Relaxed structures from a DFT study of these cases:
- tricarbonyl(trimethylenemethane)ruthenium adsorbed on a full inhibitor layer of (dimethylamino)trimethylsilane (bound by SiMe3(NMe2) → SiC5H14N* + ½ H2; 0.9 per nm²) on bare NiSi(010), in the setting Pnma, whose b is the shortest axis
- the reaction Ru(tmm)(CO)3 → Ru(tmm)(CO)2* + CO* (Ru(tmm)(CO)3 = tricarbonyl(trimethylenemethane)ruthenium) at a full inhibitor layer of (dimethylamino)trimethylsilane (bound by SiMe3(NMe2) → SiC5H14N* + ½ H2; 0.9 per nm²) on bare NiSi(010), in the setting Pnma, whose b is the shortest axis

They can include metastable forms and reference structures, such as a clean host or a free molecule. Learned potentials proposed many of the starting structures, and made any amorphous part.

A slab (C12H20NNi40O3RuSi41), relaxed in r2SCAN+rVV10 with the first 32 atoms held:
118
Lattice="10.1792 0 0 0 11.0949 0 0 0 27.5" pbc="T T F"
Si 4.181 0.468 6
Si 9.271 0.468 6
Si 1.636 2.305 6
Si 6.726 2.305 6
Ni 5.048 3.819 6
Ni 10.138 3.819 6
Ni 2.503 4.502 6
Ni 7.593 4.502 6
Si 4.181 6.016 6
Si 9.271 6.016 6
Si 1.636 7.853 6
Si 6.726 7.853 6
Ni 5.048 9.367 6
Ni 10.138 9.367 6
Ni 2.503 10.049 6
Ni 7.593 10.049 6
Ni 2.586 1.045 7.674
Ni 7.676 1.045 7.674
Ni 0.041 1.728 7.674
Ni 5.131 1.728 7.674
Si 3.453 3.242 7.674
Si 8.543 3.242 7.674
Si 0.908 5.079 7.674
Si 5.998 5.079 7.674
Ni 2.586 6.593 7.674
Ni 7.676 6.593 7.674
Ni 0.041 7.276 7.674
Ni 5.131 7.276 7.674
Si 3.453 8.79 7.674
Si 8.543 8.79 7.674
Si 0.908 10.626 7.674
Si 5.998 10.626 7.674
Si 4.117 0.327 9.203
Si 6.78 2.461 9.211
Si 9.307 0.365 9.266
Si 1.626 2.363 9.266
Ni 10.125 3.864 9.315
Ni 5.025 3.914 9.352
Ni 2.472 4.559 9.381
Ni 7.586 4.586 9.357
Si 4.15 6.102 9.416
Si 9.273 6.07 9.384
Si 1.616 7.774 9.414
Si 6.716 7.793 9.39
Ni 5.023 9.283 9.354
Ni 10.12 9.31 9.388
Ni 2.44 9.971 9.365
Ni 7.604 9.981 9.393
Ni 5.156 1.741 10.564
Ni 7.708 1.093 10.761
Ni 0.069 1.709 10.834
Si 5.984 10.726 10.834
Ni 2.574 1.02 10.86
Si 3.407 3.14 10.873
Si 8.584 3.223 10.948
Si 0.88 5.024 11.124
Si 6 5.08 11.102
Ni 7.647 6.626 11.138
Si 3.483 8.835 11.115
Si 0.871 10.64 11.086
Ni 2.542 6.62 11.25
Ni 5.093 7.231 11.242
Ni 10.168 7.237 11.153
Si 8.57 8.82 11.211
Ni 4.974 3.523 12.39
Si 4.405 0.804 12.465
Si 6.68 2.053 12.545
Ni 2.447 4.222 12.514
Ni 7.501 4.265 12.531
Si 1.548 8.269 12.479
Ni 5.025 9.657 12.479
Ni 7.456 10.296 12.451
Si 9.192 0.614 12.556
Ni 10.115 3.623 12.634
Si 1.728 2.05 12.742
Si 4.154 5.672 12.712
Si 9.209 5.738 12.667
Si 6.641 8.082 12.735
Ni 2.635 10.352 12.744
Ni 10.071 9.648 12.94
C 9.923 1.809 13.834
O 9.521 2.847 14.418
H 3.838 8.056 14.513
C 3.13 10.545 14.517
H 2.401 7.004 14.632
C 6.821 7.568 14.552
Ru 1.236 0.472 14.703
H 6.866 4.023 14.659
N 4.246 5.986 14.677
H 7.877 7.344 14.738
H 8.429 9.435 14.849
H 2.58 4.688 14.931
C 9.496 9.262 14.889
C 3.418 7.176 14.998
H 9.75 8.21 15.012
H 4.16 3.901 15.094
H 6.597 8.485 15.112
C 3.599 4.804 15.321
O 3.997 10.303 15.277
Si 5.92 6.231 15.448
C 6.8 4.605 15.585
H 8.71 0.651 15.688
C 2.011 1.685 15.822
C 10.144 10.13 15.844
H 7.826 4.796 15.91
H 1.768 8.975 15.976
C 9.674 0.358 16.088
H 3.381 7.333 16.077
H 6.325 3.963 16.332
C 1.296 9.908 16.256
H 3.545 4.954 16.401
O 2.484 2.423 16.576
H 9.962 0.858 17.005
C 5.625 6.833 17.196
H 5.237 7.852 17.238
H 1.68 10.379 17.152
H 6.602 6.84 17.688
H 4.977 6.183 17.787

A slab (C12H20NNi40O3RuSi41), relaxed in r2SCAN+rVV10 with the first 32 atoms held:
118
Lattice="10.1792 0 0 0 11.0949 0 0 0 27.5" pbc="T T F"
Si 4.181 0.468 6
Si 9.271 0.468 6
Si 1.636 2.305 6
Si 6.726 2.305 6
Ni 5.048 3.819 6
Ni 10.138 3.819 6
Ni 2.503 4.502 6
Ni 7.593 4.502 6
Si 4.181 6.016 6
Si 9.271 6.016 6
Si 1.636 7.853 6
Si 6.726 7.853 6
Ni 5.048 9.367 6
Ni 10.138 9.367 6
Ni 2.503 10.049 6
Ni 7.593 10.049 6
Ni 2.586 1.045 7.674
Ni 7.676 1.045 7.674
Ni 0.041 1.728 7.674
Ni 5.131 1.728 7.674
Si 3.453 3.242 7.674
Si 8.543 3.242 7.674
Si 0.908 5.079 7.674
Si 5.998 5.079 7.674
Ni 2.586 6.593 7.674
Ni 7.676 6.593 7.674
Ni 0.041 7.276 7.674
Ni 5.131 7.276 7.674
Si 3.453 8.79 7.674
Si 8.543 8.79 7.674
Si 0.908 10.626 7.674
Si 5.998 10.626 7.674
Si 4.131 0.347 9.22
Si 6.784 2.443 9.224
Si 9.304 0.384 9.276
Si 1.608 2.356 9.278
Ni 10.118 3.86 9.314
Ni 10.122 9.312 9.347
Ni 5.03 3.904 9.363
Ni 2.476 4.545 9.383
Ni 7.577 4.58 9.374
Si 4.158 6.084 9.406
Si 9.26 6.066 9.381
Si 1.626 7.786 9.396
Si 6.709 7.807 9.379
Ni 5.029 9.302 9.36
Ni 2.46 9.976 9.354
Ni 7.594 9.996 9.39
Ni 5.165 1.739 10.599
Ni 7.723 1.097 10.783
Ni 2.563 1.026 10.86
Ni 0.051 1.721 10.901
Si 3.411 3.13 10.896
Si 6.007 10.734 10.888
Si 8.586 3.227 10.972
Si 0.883 10.602 11.017
Si 0.872 5.048 11.103
Si 5.993 5.049 11.138
Ni 7.602 6.653 11.14
Ni 10.157 7.284 11.108
Si 3.534 8.853 11.117
Ni 2.563 6.597 11.209
Ni 5.091 7.213 11.245
Si 8.539 8.855 11.195
Ni 4.97 3.479 12.449
Si 1.597 8.221 12.412
Si 4.355 0.851 12.505
Ni 2.391 4.167 12.523
Ni 5.028 9.709 12.538
Ni 7.526 10.368 12.522
Si 6.743 2.056 12.581
Ni 7.528 4.282 12.565
Si 9.182 5.823 12.583
Si 9.446 0.55 12.659
Ni 10.086 3.722 12.739
Si 4.102 5.635 12.705
Ni 2.608 10.331 12.702
Si 1.509 1.99 12.752
Si 6.614 8.115 12.756
Ni 10.09 9.508 12.872
C 9.706 3.497 14.445
H 3.672 8.08 14.428
H 2.238 7.015 14.53
C 2.927 10.509 14.539
Ru 1.039 0.296 14.591
C 6.765 7.548 14.572
H 8.634 8.884 14.643
N 4.094 6.026 14.663
H 7.782 7.173 14.736
H 6.699 4.096 14.84
C 9.691 8.998 14.83
H 2.422 4.74 14.899
C 3.242 7.211 14.92
H 3.991 3.946 15.117
H 10.171 8.054 15.082
H 8.342 0.287 15.171
H 6.675 8.474 15.156
C 3.43 4.855 15.313
O 3.768 10.235 15.321
Si 5.73 6.316 15.491
C 1.684 1.673 15.613
O 9.491 3.528 15.576
C 9.282 0.23 15.711
C 6.542 4.675 15.755
C 9.966 10.066 15.778
H 3.163 7.401 15.992
H 7.523 4.854 16.201
O 2.105 2.494 16.311
H 5.975 4.05 16.448
H 3.346 5.024 16.389
H 1.649 9.221 16.456
C 1.011 10.095 16.468
H 9.357 0.903 16.558
H 5.001 8.073 17.117
C 5.362 7.045 17.173
H 1.155 10.775 17.298
H 6.31 7.063 17.719
H 4.662 6.457 17.77
